Relaxed surfaces of HfVP3O12 (R-3)

Miller indices refer to the conventional cell with roughly a = 8.6 Å, c = 22.1 Å. A slab's termination, or an adsorbate's site, needn't be the most stable one. Unless it was free, the lattice is the bulk crystal's, which may come from another functional.

A (01-12) slab (4 Hf, 48 O, 12 P and 4 V atoms), relaxed in r2SCAN:
68
Lattice="8.5202 0 0 0 8.8827 0 0 0 27.4318" pbc="T T F"
O 3.686 1.367 7.339
O 0.506 6.373 7.821
P 3.14 1.23 8.68
O 2.839 6.055 8.815
O 1.612 1.419 8.87
P 1.276 5.738 8.884
O 1.209 4.21 9.039
O 3.34 8.554 9.172
O 7.004 3.816 9.416
O 7.37 0.966 9.549
Hf 0.122 2.566 9.538
O 5.124 5.472 9.625
V 4.066 7.053 9.621
O 5.771 7.9 9.673
O 3.812 2.018 9.822
O 0.901 6.321 10.315
P 6.157 4.638 10.375
P 6.627 0.009 10.473
O 7.08 5.587 11.188
O 3.577 7.019 11.288
O 7.703 8.09 11.262
O 5.463 3.746 11.399
O 5.787 0.764 11.487
O 0.383 2.69 11.472
Hf 4.268 2.148 11.782
V 8.491 6.546 11.822
O 3.02 0.48 12.071
O 2.66 3.331 12.265
P 2.9 7.911 12.445
O 0.759 4.94 12.522
O 1.44 7.502 12.537
P 1.176 3.48 12.557
O 7.668 6.732 13.511
O 3.678 7.513 13.669
O 4.842 2.08 13.763
O 0.852 2.861 13.92
O 7.08 2.091 14.895
O 7.761 4.653 14.91
P 7.344 6.113 14.874
P 5.62 1.682 14.986
O 5.86 6.262 15.167
O 5.5 0.23 15.361
V 0.029 3.047 15.61
Hf 4.252 7.445 15.65
O 2.733 8.829 15.945
O 3.057 5.846 16.033
O 8.137 6.903 15.959
O 4.943 2.574 16.144
O 0.817 1.503 16.17
O 1.44 4.006 16.244
P 1.893 0.701 16.959
O 7.619 3.272 17.117
P 2.364 4.955 17.057
O 4.708 7.575 17.61
O 2.749 1.692 17.759
V 4.454 2.54 17.81
O 3.396 4.121 17.806
Hf 8.399 7.027 17.894
O 1.15 8.627 17.883
O 1.517 5.777 18.016
O 5.18 1.039 18.259
O 7.311 5.383 18.392
P 7.244 3.854 18.548
O 5.681 3.538 18.617
O 6.908 8.174 18.561
P 5.38 8.363 18.752
O 8.014 3.22 19.611
O 4.834 8.226 20.093
